Relaxed structures: P-4m2 CdZnTe2(112) [zincblende (110)] on Pnma BaCu2S2(001)

2 cells of CdZnTe2(112) on 3 of BaCu2S2(001), with [11-1] along [100]; the film is strained by +2.8% and −4.2% in the plane and +1.3% along its normal. The learned potential PET-MAD placed the film on the substrate, for up to three pairs of terminations. DFT then relaxed up to 6 Å on each side of the interface, with the rest of the substrate held and the rest of the film rigid, and the same atoms of each slab alone.

The interface (30 Ba, 20 Cd, 60 Cu, 60 S, 40 Te and 20 Zn atoms), relaxed in r2SCAN+rVV10:
230
Lattice="0 9.1885 0 -12.0091 0 0 0 0 60.48" pbc="T T F"
S -9.009 9.13 6.615
S -5.006 9.13 6.615
S -1.004 9.13 6.615
Ba -11.011 2.215 6.737
Ba -7.008 2.215 6.737
Ba -3.005 2.215 6.737
Ba -11.01 7.1 7.97
Ba -7.007 7.1 7.97
Ba -3.004 7.1 7.97
S -9.003 4.504 8.112
S -5 4.504 8.112
S -0.997 4.504 8.112
Cu -9.005 0.512 8.832
Cu -5.002 0.512 8.832
Cu -0.999 0.512 8.832
Cu -11.007 3.898 9.434
Cu -7.004 3.898 9.434
Cu -3.001 3.898 9.434
S -11.007 1.521 9.571
S -7.004 1.521 9.571
S -3.001 1.521 9.571
Cu -9.008 5.357 10.324
Cu -5.005 5.357 10.324
Cu -1.002 5.357 10.324
S -9.005 7.747 10.301
S -5.002 7.747 10.301
S -0.999 7.747 10.301
Cu -11.006 8.623 11.099
Cu -7.003 8.623 11.099
Cu -3 8.623 11.099
S -11.007 4.799 11.637
S -7.004 4.799 11.637
S -3.001 4.799 11.637
Ba -9.006 2.248 11.755
Ba -5.003 2.248 11.755
Ba -1 2.248 11.755
Ba -9.007 6.801 13.234
Ba -5.004 6.801 13.234
Ba -1.001 6.801 13.234
S -11.008 0.178 13.331
S -7.005 0.178 13.331
S -3.002 0.178 13.331
Cu -11.008 4.082 13.896
Cu -7.005 4.082 13.896
Cu -3.002 4.082 13.896
Cu -9.007 0.753 14.607
Cu -5.004 0.753 14.607
Cu -1.001 0.753 14.607
S -9.007 3.15 14.642
S -5.004 3.15 14.642
S -1.001 3.15 14.642
S -11.008 6.039 15.478
S -7.005 6.039 15.478
S -3.002 6.039 15.478
Cu -11.008 8.435 15.513
Cu -7.005 8.435 15.513
Cu -3.002 8.435 15.513
Cu -9.007 5.106 16.224
Cu -5.004 5.106 16.224
Cu -1.001 5.106 16.224
S -9.007 9.011 16.788
S -5.004 9.011 16.788
S -1.001 9.011 16.788
Ba -11.008 2.387 16.885
Ba -7.005 2.387 16.885
Ba -3.002 2.387 16.885
Ba -11.008 6.981 18.394
Ba -7.005 6.981 18.394
Ba -3.002 6.981 18.394
S -9.007 4.416 18.492
S -5.004 4.416 18.492
S -1.001 4.416 18.492
Cu -9.007 0.512 19.056
Cu -5.004 0.512 19.056
Cu -1.001 0.512 19.056
S -11.008 1.445 19.802
S -7.005 1.445 19.802
S -3.002 1.445 19.802
Cu -11.008 3.841 19.767
Cu -7.005 3.841 19.767
Cu -3.002 3.841 19.767
S -9.007 7.744 20.638
S -5.004 7.744 20.638
S -1.001 7.744 20.638
Cu -9.007 5.348 20.673
Cu -5.004 5.348 20.673
Cu -1.001 5.348 20.673
Cu -11.008 8.676 21.384
Cu -7.005 8.676 21.384
Cu -3.002 8.676 21.384
S -11.008 4.772 21.948
S -7.005 4.772 21.948
S -3.002 4.772 21.948
Ba -9.007 2.207 22.045
Ba -5.004 2.207 22.045
Ba -1.001 2.207 22.045
Ba -9.007 6.801 23.555
Ba -5.004 6.801 23.555
Ba -1.001 6.801 23.555
S -11.008 0.178 23.652
S -7.005 0.178 23.652
S -3.002 0.178 23.652
Cu -11.008 4.082 24.216
Cu -7.005 4.082 24.216
Cu -3.002 4.082 24.216
Cu -9.007 0.753 24.927
Cu -5.004 0.753 24.927
Cu -1.001 0.753 24.927
S -9.007 3.15 24.962
S -5.004 3.15 24.962
S -1.001 3.15 24.962
S -11.008 6.039 25.798
S -7.005 6.039 25.798
S -3.002 6.039 25.798
Cu -11.008 8.435 25.833
Cu -7.005 8.435 25.833
Cu -3.002 8.435 25.833
Cu -4.992 5.081 26.531
Cu -0.998 5.139 26.553
Cu -9.023 5.166 26.585
S -1.005 9.031 27.046
S -5.023 9.051 27.044
Ba -2.998 2.281 27.239
Ba -11.027 2.406 27.173
S -8.982 9.082 27.182
Ba -6.974 2.435 27.332
Ba -3.035 7.011 28.583
Ba -7.038 7.004 28.666
S -4.932 4.384 28.76
S -1.003 4.435 28.788
Ba -11.055 7.265 28.82
S -9.071 4.564 28.973
Cu -8.952 0.749 29.385
Cu -2.987 3.928 29.901
S -11.03 1.542 30.083
Cu -11.076 3.85 30.098
Cu -1.049 0.765 30.549
S -7.199 1.743 30.478
Cu -7.364 4.021 30.511
S -4.969 7.627 30.723
Cu -5.148 5.337 30.772
Cu -0.978 5.397 30.813
S -1.312 7.643 31.038
S -2.913 2.028 31.1
Cu -9.49 5.371 31.176
Cu -3.226 8.917 31.157
S -8.808 7.526 31.346
Cu -6.855 8.755 31.279
Cu -5.056 1.34 31.375
Cu -10.13 0.093 31.53
Te -11.48 4.773 32.84
Te -6.293 4.968 32.976
Cd -7.593 2.441 33.11
Cd -1.23 2.42 33.053
Zn -0.807 7.214 33.269
Zn -7.491 7.35 33.351
Te -11.526 0.265 33.632
Te -5.865 0.301 33.692
Cd -4.406 4.785 35.213
Te -2.748 7.118 35.157
Te -2.751 2.496 35.466
Zn -4.097 0.215 35.6
Cd -10.31 4.857 35.563
Te -8.902 7.265 35.558
Te -8.826 2.5 35.668
Zn -10.282 0.328 35.866
Cd -1.416 7.063 37.65
Te -5.75 0.3 37.69
Zn -1.345 2.569 37.723
Te -11.975 0.305 37.821
Zn -7.211 2.549 37.771
Te -5.697 4.719 37.765
Cd -7.213 7.074 37.789
Te -11.86 4.736 37.873
Te -8.795 2.595 39.933
Te -2.791 2.595 39.933
Cd -10.275 0.199 40.022
Cd -4.27 0.199 40.022
Zn -10.285 4.794 40.025
Zn -4.281 4.794 40.025
Te -8.794 6.99 40.115
Te -2.789 6.99 40.115
Te -11.798 4.85 42.197
Te -5.793 4.85 42.197
Cd -7.273 2.454 42.287
Cd -1.268 2.454 42.287
Zn -7.283 7.05 42.289
Zn -1.278 7.05 42.289
Te -11.796 0.057 42.38
Te -5.792 0.057 42.38
Te -8.795 7.106 44.462
Te -2.791 7.106 44.462
Zn -10.285 0.117 44.554
Zn -4.281 0.117 44.554
Te -8.794 2.313 44.644
Te -2.789 2.313 44.644
Cd -10.275 4.709 44.551
Cd -4.27 4.709 44.551
Te -11.798 0.172 46.726
Te -5.793 0.172 46.726
Zn -7.283 2.372 46.818
Zn -1.278 2.372 46.818
Cd -7.273 6.965 46.815
Cd -1.268 6.965 46.815
Te -11.796 4.568 46.908
Te -5.792 4.568 46.908
Te -8.795 2.428 48.99
Te -2.791 2.428 48.99
Cd -10.275 0.032 49.08
Cd -4.27 0.032 49.08
Zn -10.285 4.627 49.082
Zn -4.281 4.627 49.082
Te -8.793 6.827 49.191
Te -2.788 6.827 49.191
Te -11.839 4.691 51.219
Te -5.834 4.691 51.219
Cd -7.351 2.307 51.438
Cd -1.347 2.307 51.438
Zn -7.315 6.895 51.414
Zn -1.31 6.895 51.414
Te -11.834 9.106 51.395
Te -5.83 9.106 51.395
Zn -9.843 9.139 53.05
Zn -3.838 9.139 53.05
Cd -9.809 4.592 53.098
Cd -3.804 4.592 53.098
Te -8.541 6.992 53.734
Te -2.537 6.992 53.734
Te -8.734 2.148 53.885
Te -2.73 2.148 53.885

The strained slab of P-4m2 CdZnTe2(112) [zincblende (110)] alone (20 Cd, 40 Te and 20 Zn atoms), relaxed in r2SCAN+rVV10:
80
Lattice="0 9.1885 0 -12.0091 0 0 0 0 34.56" pbc="T T F"
Te -11.714 5.013 6.813
Te -5.71 5.013 6.814
Te -11.505 0.163 6.984
Te -5.5 0.163 6.984
Cd -6.767 2.566 7.617
Cd -0.762 2.566 7.617
Zn -6.804 7.208 7.673
Zn -0.8 7.209 7.672
Cd -10.293 4.86 9.232
Cd -4.288 4.861 9.233
Zn -10.281 0.265 9.305
Zn -4.277 0.265 9.305
Te -8.784 7.247 9.342
Te -2.779 7.247 9.342
Te -8.801 2.468 9.495
Te -2.797 2.468 9.494
Te -11.78 0.316 11.516
Te -5.775 0.316 11.516
Zn -7.264 2.521 11.654
Zn -1.26 2.521 11.653
Te -11.751 4.702 11.68
Te -5.747 4.701 11.68
Cd -7.223 7.091 11.673
Cd -1.219 7.091 11.673
Te -8.792 2.57 13.795
Te -2.787 2.57 13.795
Cd -10.271 0.173 13.884
Cd -4.267 0.173 13.884
Zn -10.282 4.769 13.887
Zn -4.277 4.769 13.887
Te -8.79 6.965 13.977
Te -2.786 6.965 13.977
Cd -7.269 2.429 16.148
Cd -1.264 2.429 16.148
Te -11.794 4.825 16.059
Te -5.789 4.825 16.059
Te -11.793 0.032 16.241
Te -5.788 0.032 16.241
Zn -7.279 7.024 16.151
Zn -1.275 7.024 16.151
Te -8.792 7.08 18.323
Te -2.787 7.08 18.323
Zn -10.282 0.091 18.415
Zn -4.277 0.091 18.415
Cd -10.271 4.684 18.413
Cd -4.267 4.684 18.413
Te -8.79 2.287 18.506
Te -2.786 2.287 18.506
Te -11.794 0.147 20.587
Te -5.789 0.147 20.587
Zn -7.279 2.346 20.68
Zn -1.275 2.346 20.68
Cd -7.269 6.939 20.677
Cd -1.264 6.939 20.677
Te -11.793 4.543 20.77
Te -5.788 4.543 20.77
Cd -10.271 0.006 22.941
Cd -4.267 0.006 22.941
Te -8.792 2.402 22.852
Te -2.787 2.402 22.852
Zn -10.282 4.602 22.944
Zn -4.277 4.602 22.944
Te -8.789 6.802 23.053
Te -2.784 6.802 23.053
Te -11.835 4.665 25.08
Te -5.831 4.665 25.08
Cd -7.348 2.282 25.299
Cd -1.343 2.282 25.299
Zn -7.311 6.869 25.275
Zn -1.307 6.869 25.275
Te -11.831 9.081 25.257
Te -5.826 9.081 25.257
Zn -9.839 9.113 26.912
Zn -3.834 9.113 26.912
Cd -9.805 4.567 26.96
Cd -3.8 4.567 26.96
Te -8.538 6.967 27.595
Te -2.533 6.967 27.595
Te -8.731 2.122 27.747
Te -2.726 2.122 27.747

The interface (30 Ba, 20 Cd, 60 Cu, 60 S, 40 Te and 20 Zn atoms), relaxed in r2SCAN+rVV10:
230
Lattice="0 9.1885 0 -12.0091 0 0 0 0 60.48" pbc="T T F"
S -11.009 0.087 6.555
S -7.006 0.087 6.555
S -3.003 0.087 6.555
Ba -9.011 7.014 6.56
Ba -5.008 7.014 6.56
Ba -1.004 7.014 6.56
Cu -9.008 1.103 6.902
Cu -5.005 1.103 6.902
Cu -1.002 1.103 6.902
Cu -11.003 4.193 7.418
Cu -7 4.193 7.418
Cu -2.997 4.193 7.418
S -9.002 3.264 7.451
S -4.999 3.264 7.451
S -0.996 3.264 7.451
S -11.012 6.113 8.667
S -7.009 6.113 8.667
S -3.006 6.113 8.667
Cu -11.012 8.554 8.747
Cu -7.009 8.554 8.747
Cu -3.006 8.554 8.747
Cu -9.01 5.127 9.409
Cu -5.007 5.127 9.409
Cu -1.004 5.127 9.409
Ba -11.008 2.31 9.966
Ba -7.005 2.31 9.966
Ba -3.002 2.31 9.966
S -9.007 9.028 9.971
S -5.004 9.028 9.971
S -1.001 9.028 9.971
Ba -11.008 6.981 11.527
Ba -7.005 6.981 11.527
Ba -3.002 6.981 11.527
S -9.007 4.416 11.624
S -5.004 4.416 11.624
S -1.001 4.416 11.624
Cu -9.007 0.512 12.188
Cu -5.004 0.512 12.188
Cu -1.001 0.512 12.188
S -11.008 1.445 12.934
S -7.005 1.445 12.934
S -3.002 1.445 12.934
Cu -11.008 3.841 12.899
Cu -7.005 3.841 12.899
Cu -3.002 3.841 12.899
Cu -9.007 5.348 13.805
Cu -5.004 5.348 13.805
Cu -1.001 5.348 13.805
S -9.007 7.744 13.77
S -5.004 7.744 13.77
S -1.001 7.744 13.77
Cu -11.008 8.676 14.516
Cu -7.005 8.676 14.516
Cu -3.002 8.676 14.516
S -11.008 4.772 15.08
S -7.005 4.772 15.08
S -3.002 4.772 15.08
Ba -9.007 2.207 15.177
Ba -5.004 2.207 15.177
Ba -1.001 2.207 15.177
Ba -9.007 6.801 16.687
Ba -5.004 6.801 16.687
Ba -1.001 6.801 16.687
S -11.008 0.178 16.784
S -7.005 0.178 16.784
S -3.002 0.178 16.784
Cu -11.008 4.082 17.348
Cu -7.005 4.082 17.348
Cu -3.002 4.082 17.348
Cu -9.007 0.753 18.059
Cu -5.004 0.753 18.059
Cu -1.001 0.753 18.059
S -9.007 3.15 18.094
S -5.004 3.15 18.094
S -1.001 3.15 18.094
S -11.008 6.039 18.93
S -7.005 6.039 18.93
S -3.002 6.039 18.93
Cu -11.008 8.435 18.965
Cu -7.005 8.435 18.965
Cu -3.002 8.435 18.965
Cu -9.007 5.106 19.676
Cu -5.004 5.106 19.676
Cu -1.001 5.106 19.676
S -9.007 9.011 20.24
S -5.004 9.011 20.24
S -1.001 9.011 20.24
Ba -11.008 2.387 20.338
Ba -7.005 2.387 20.338
Ba -3.002 2.387 20.338
Ba -11.008 6.981 21.847
Ba -7.005 6.981 21.847
Ba -3.002 6.981 21.847
S -9.007 4.416 21.944
S -5.004 4.416 21.944
S -1.001 4.416 21.944
Cu -9.007 0.512 22.509
Cu -5.004 0.512 22.509
Cu -1.001 0.512 22.509
Cu -11.008 3.841 23.219
Cu -7.005 3.841 23.219
Cu -3.002 3.841 23.219
S -11.008 1.445 23.254
S -7.005 1.445 23.254
S -3.002 1.445 23.254
Cu -9.007 5.348 24.125
Cu -5.004 5.348 24.125
Cu -1.001 5.348 24.125
S -9.007 7.744 24.09
S -5.004 7.744 24.09
S -1.001 7.744 24.09
Cu -11.008 8.676 24.836
Cu -7.005 8.676 24.836
Cu -3.002 8.676 24.836
S -11.008 4.772 25.401
S -7.005 4.772 25.401
S -3.002 4.772 25.401
Ba -9.007 2.207 25.498
Ba -5.004 2.207 25.498
Ba -1.001 2.207 25.498
Ba -5.004 6.784 27.007
S -11 0.11 27.068
S -7.011 0.097 27.15
S -3.003 0.114 27.115
Ba -9.03 6.785 27.118
Ba -0.978 6.799 27.137
Cu -10.997 4.033 27.628
Cu -7.027 4.071 27.626
Cu -2.997 4.11 27.63
Cu -9.056 0.75 28.254
Cu -5.003 0.683 28.276
Cu -0.93 0.732 28.269
S -5.016 3.138 28.306
S -0.965 3.16 28.325
S -9.036 3.146 28.37
S -7.017 5.826 29.482
S -2.973 5.827 29.468
S -11.045 5.787 29.717
Cu -4.992 6.338 30.134
Cu -3.068 8.105 30.067
Cu -7 8.038 30.218
Ba -2.982 2.409 30.301
Cu -10.992 8.036 30.312
Ba -6.999 2.48 30.419
S -1.001 9.115 30.414
Cu -8.999 6.244 30.458
S -9.024 9.163 30.464
Ba -11.065 2.47 30.586
Cu -1.042 6.461 30.575
S -5.023 9.16 30.678
Cd -3.634 8.873 32.932
Te -2.136 6.427 33.02
Te -8.268 6.303 33.089
Cd -9.571 8.788 33.075
Te -1.941 2.062 33.445
Te -8.273 2.133 33.557
Zn -3.192 4.27 33.979
Zn -9.456 4.334 34.184
Cd -6.712 6.674 35.435
Te -5.265 4.208 35.518
Cd -0.836 6.722 35.479
Te -11.129 8.929 35.541
Te -5.115 8.98 35.459
Zn -6.671 1.916 35.635
Zn -0.665 1.85 35.731
Te -11.449 4.228 35.744
Te -8.233 1.883 37.766
Te -2.285 1.87 37.793
Cd -3.688 4.321 37.847
Zn -9.726 8.851 37.805
Zn -3.782 8.861 37.779
Cd -9.637 4.324 37.892
Te -8.162 6.706 37.873
Te -2.234 6.719 37.918
Te -11.231 8.819 40.003
Te -5.226 8.819 40.003
Cd -6.706 2.027 40.092
Cd -0.701 2.027 40.092
Zn -6.716 6.62 40.095
Zn -0.712 6.62 40.095
Te -11.229 4.424 40.185
Te -5.225 4.424 40.185
Te -8.229 6.564 42.267
Te -2.224 6.564 42.267
Te -8.227 2.169 42.45
Te -2.223 2.169 42.45
Zn -9.719 4.365 42.359
Zn -3.714 4.365 42.359
Cd -9.708 8.96 42.357
Cd -3.704 8.96 42.357
Te -11.231 4.309 44.532
Te -5.226 4.309 44.532
Zn -6.716 2.109 44.624
Zn -0.712 2.109 44.624
Cd -6.706 6.705 44.621
Cd -0.701 6.705 44.621
Te -11.229 9.102 44.714
Te -5.225 9.102 44.714
Te -8.229 2.053 46.796
Te -2.224 2.053 46.796
Cd -9.708 4.45 46.885
Cd -3.704 4.45 46.885
Zn -9.719 9.043 46.888
Zn -3.714 9.043 46.888
Te -8.227 6.846 46.978
Te -2.223 6.846 46.978
Cd -6.706 2.194 49.15
Cd -0.701 2.194 49.15
Te -11.231 8.987 49.06
Te -5.226 8.987 49.06
Zn -6.716 6.787 49.152
Zn -0.712 6.787 49.152
Te -11.228 4.587 49.262
Te -5.223 4.587 49.262
Te -8.27 6.724 51.289
Te -2.265 6.724 51.289
Te -8.265 2.308 51.465
Te -2.261 2.308 51.465
Zn -9.75 4.52 51.484
Zn -3.746 4.52 51.484
Cd -9.787 9.107 51.508
Cd -3.782 9.107 51.508
Zn -6.274 2.276 53.12
Zn -0.269 2.276 53.12
Cd -6.24 6.822 53.168
Cd -0.235 6.822 53.168
Te -10.977 4.422 53.804
Te -4.972 4.422 53.804
Te -11.17 0.078 53.955
Te -5.165 0.078 53.955

The interface (30 Ba, 20 Cd, 60 Cu, 60 S, 40 Te and 20 Zn atoms), relaxed in r2SCAN+rVV10:
230
Lattice="0 9.1885 0 -12.0091 0 0 0 0 61.44" pbc="T T F"
S -8.997 3.036 6.747
S -4.994 3.036 6.747
S -0.991 3.036 6.747
Cu -10.997 4.124 6.76
Cu -6.994 4.124 6.76
Cu -2.991 4.124 6.76
Cu -9.007 1.002 7.423
Cu -5.003 1.002 7.423
Cu -1 1.002 7.423
S -11.006 6.128 7.831
S -7.003 6.128 7.831
S -2.999 6.128 7.831
Cu -11.007 8.398 8.203
Cu -7.004 8.398 8.203
Cu -3.001 8.398 8.203
Cu -9.005 5.352 8.492
Cu -5.002 5.352 8.492
Cu -0.999 5.352 8.492
S -9.005 8.998 9.224
S -5.002 8.998 9.224
S -0.999 8.998 9.224
Ba -11.007 2.534 9.364
Ba -7.004 2.534 9.364
Ba -3.001 2.534 9.364
S -9.005 4.451 10.923
S -5.002 4.451 10.923
S -0.999 4.451 10.923
Ba -11.008 6.919 10.864
Ba -7.005 6.919 10.864
Ba -3.002 6.919 10.864
Cu -9.007 0.512 11.491
Cu -5.004 0.512 11.491
Cu -1.001 0.512 11.491
S -11.008 1.445 12.236
S -7.005 1.445 12.236
S -3.002 1.445 12.236
Cu -11.008 3.841 12.202
Cu -7.005 3.841 12.202
Cu -3.002 3.841 12.202
Cu -9.007 5.348 13.107
Cu -5.004 5.348 13.107
Cu -1.001 5.348 13.107
S -9.007 7.744 13.072
S -5.004 7.744 13.072
S -1.001 7.744 13.072
Cu -11.008 8.676 13.818
Cu -7.005 8.676 13.818
Cu -3.002 8.676 13.818
S -11.008 4.772 14.383
S -7.005 4.772 14.383
S -3.002 4.772 14.383
Ba -9.007 2.207 14.48
Ba -5.004 2.207 14.48
Ba -1.001 2.207 14.48
Ba -9.007 6.801 15.989
Ba -5.004 6.801 15.989
Ba -1.001 6.801 15.989
S -11.008 0.178 16.086
S -7.005 0.178 16.086
S -3.002 0.178 16.086
Cu -11.008 4.082 16.651
Cu -7.005 4.082 16.651
Cu -3.002 4.082 16.651
Cu -9.007 0.753 17.362
Cu -5.004 0.753 17.362
Cu -1.001 0.753 17.362
S -9.007 3.15 17.396
S -5.004 3.15 17.396
S -1.001 3.15 17.396
S -11.008 6.039 18.232
S -7.005 6.039 18.232
S -3.002 6.039 18.232
Cu -11.008 8.435 18.267
Cu -7.005 8.435 18.267
Cu -3.002 8.435 18.267
Cu -9.007 5.106 18.978
Cu -5.004 5.106 18.978
Cu -1.001 5.106 18.978
S -9.007 9.011 19.543
S -5.004 9.011 19.543
S -1.001 9.011 19.543
Ba -11.008 2.387 19.64
Ba -7.005 2.387 19.64
Ba -3.002 2.387 19.64
Ba -11.008 6.981 21.149
Ba -7.005 6.981 21.149
Ba -3.002 6.981 21.149
S -9.007 4.416 21.246
S -5.004 4.416 21.246
S -1.001 4.416 21.246
Cu -9.007 0.512 21.811
Cu -5.004 0.512 21.811
Cu -1.001 0.512 21.811
Cu -11.008 3.841 22.522
Cu -7.005 3.841 22.522
Cu -3.002 3.841 22.522
S -11.008 1.445 22.557
S -7.005 1.445 22.557
S -3.002 1.445 22.557
Cu -9.007 5.348 23.427
Cu -5.004 5.348 23.427
Cu -1.001 5.348 23.427
S -9.007 7.744 23.393
S -5.004 7.744 23.393
S -1.001 7.744 23.393
Cu -11.008 8.676 24.138
Cu -7.005 8.676 24.138
Cu -3.002 8.676 24.138
S -11.008 4.772 24.703
S -7.005 4.772 24.703
S -3.002 4.772 24.703
Ba -9.007 2.207 24.8
Ba -5.004 2.207 24.8
Ba -1.001 2.207 24.8
Ba -9.022 6.829 26.279
Ba -4.994 6.836 26.286
Ba -1.01 6.833 26.292
S -11.015 0.204 26.384
S -7.014 0.226 26.36
S -2.997 0.196 26.385
Cu -11.023 4.064 26.988
Cu -7.009 4.071 26.99
Cu -2.995 4.07 27.002
Cu -4.966 0.748 27.688
Cu -1.028 0.744 27.736
Cu -9.033 0.768 27.704
S -5.002 3.12 27.728
S -9.018 3.14 27.775
S -1.006 3.107 27.771
S -7.024 6.098 28.447
S -10.992 6.04 28.502
S -3.019 6.096 28.527
Cu -11.042 8.489 28.541
Cu -7 8.509 28.486
Cu -2.99 8.472 28.612
Cu -1.026 5.099 29.147
Cu -5.036 5.097 29.181
Cu -8.958 5.067 29.28
S -5.003 9.027 29.829
S -9.021 9.056 29.847
S -1.016 9.033 29.899
Ba -6.986 2.402 30.057
Ba -3.053 2.431 30.119
Ba -11.016 2.441 30.161
Ba -7.011 7.045 31.243
Ba -10.979 6.981 31.298
S -5.075 4.502 31.367
S -1.072 4.538 31.411
Ba -3.09 6.859 31.477
S -8.944 4.541 31.573
Cd -7.093 4.208 33.429
Te -5.815 1.643 33.696
Te -11.657 1.607 33.82
Cd -0.972 4.111 33.943
Te -5.564 6.618 34.264
Te -11.663 6.58 34.509
Zn -6.835 8.784 34.871
Zn -0.854 8.813 34.901
Cd -4.42 2.026 36.133
Cd -10.199 2.041 36.219
Te -8.526 4.277 36.205
Te -2.67 4.221 36.276
Te -2.909 8.77 36.408
Zn -4.156 6.391 36.468
Te -8.832 8.718 36.451
Zn -10.081 6.348 36.577
Zn -7.274 4.161 38.546
Te -11.678 2.024 38.639
Zn -1.258 4.141 38.561
Te -11.784 6.368 38.585
Te -5.75 6.366 38.556
Cd -1.16 8.835 38.634
Te -5.69 2.036 38.66
Cd -7.121 8.825 38.673
Te -8.722 4.127 40.776
Te -2.717 4.127 40.776
Zn -10.212 1.927 40.868
Zn -4.207 1.927 40.868
Cd -10.201 6.523 40.866
Cd -4.197 6.523 40.866
Te -8.72 8.919 40.959
Te -2.716 8.919 40.959
Te -11.724 1.871 43.041
Te -5.72 1.871 43.041
Cd -7.199 4.267 43.13
Cd -1.194 4.267 43.13
Zn -7.21 8.86 43.133
Zn -1.205 8.86 43.133
Te -11.723 6.664 43.223
Te -5.718 6.664 43.223
Te -8.722 8.804 45.305
Te -2.717 8.804 45.305
Cd -10.201 2.012 45.395
Cd -4.197 2.012 45.395
Zn -10.212 6.605 45.397
Zn -4.207 6.605 45.397
Te -8.72 4.409 45.487
Te -2.716 4.409 45.487
Te -11.724 6.549 47.569
Te -5.72 6.549 47.569
Zn -7.21 4.349 47.661
Zn -1.205 4.349 47.661
Cd -7.199 8.945 47.659
Cd -1.194 8.945 47.659
Te -11.723 2.153 47.752
Te -5.718 2.153 47.752
Te -8.722 4.293 49.834
Te -2.717 4.293 49.834
Zn -10.212 2.094 49.926
Zn -4.207 2.094 49.926
Cd -10.201 6.69 49.923
Cd -4.197 6.69 49.923
Te -8.719 9.082 50.035
Te -2.715 9.082 50.035
Te -11.766 2.031 52.062
Te -5.761 2.031 52.062
Te -11.761 6.804 52.239
Te -5.756 6.804 52.239
Cd -7.278 4.414 52.281
Cd -1.273 4.414 52.281
Zn -7.241 9.015 52.257
Zn -1.237 9.015 52.257
Cd -9.735 2.129 53.942
Cd -3.73 2.129 53.942
Zn -9.769 6.771 53.894
Zn -3.764 6.771 53.894
Te -8.468 8.918 54.577
Te -2.463 8.918 54.577
Te -8.661 4.574 54.728
Te -2.656 4.574 54.728
